Relaxed surfaces of FrSbO3 (R-3)

Miller indices refer to the conventional cell with roughly a = 5.5 Å, c = 22.9 Å. A slab's termination, or an adsorbate's site, needn't be the most stable one. Unless it was free, the lattice is the bulk crystal's, which may come from another functional.

A (0001) slab (4 Fr, 12 O and 4 Sb atoms), relaxed in r2SCAN+rVV10 with the first 8 atoms held:
20
Lattice="5.4608 0 0 -2.7304 4.7292 0 0 0 31.1616" pbc="T T F"
O 1.092 1.893 12.45
O -1.637 2.837 12.45
O 0.545 4.728 12.45
Fr 0 0 14.235
Fr 0 3.153 16.926
O 1.637 0.316 18.711
O 4.369 1.26 18.711
O 2.185 3.154 18.711
Fr 0 0 8.397
O 2.196 0 10.184
O -1.098 1.901 10.184
O 1.633 2.827 10.184
Sb 2.73 1.576 11.319
Sb 0 3.153 11.317
Sb 0 0 19.844
Sb 2.73 1.576 19.843
O 3.828 0.325 20.978
O 1.098 1.251 20.978
O 3.265 3.152 20.978
Fr 0 3.153 22.765

A (0001) slab (6 Fr, 18 O and 6 Sb atoms), relaxed in r2SCAN+rVV10 with the first 10 atoms held:
30
Lattice="5.4608 0 0 -2.7304 4.7292 0 0 0 39.738" pbc="T T F"
Fr 0 3.153 16.926
O 1.637 0.316 18.711
O 4.369 1.26 18.711
O 2.185 3.154 18.711
Sb 0 0 19.87
Sb 2.73 1.576 19.868
O 3.822 0.316 21.027
O 1.093 1.261 21.027
O 3.276 3.152 21.027
Fr 0 3.153 22.812
Fr 0 0 8.624
O 2.194 0 10.413
O -1.098 1.9 10.413
O 1.634 2.829 10.413
Sb 0 3.153 11.548
Sb 2.73 1.576 11.551
O 1.106 1.917 12.69
O -1.623 2.813 12.69
O 0.517 4.728 12.69
Fr 0 0 14.443
Fr 2.73 1.576 25.295
O -0.517 1.577 27.048
O 1.623 3.493 27.048
O -1.106 4.388 27.048
Sb 0 0 28.188
Sb 0 3.153 28.19
O 0.536 1.576 29.325
O -1.634 3.477 29.325
O 1.098 4.405 29.325
Fr 2.73 1.576 31.114
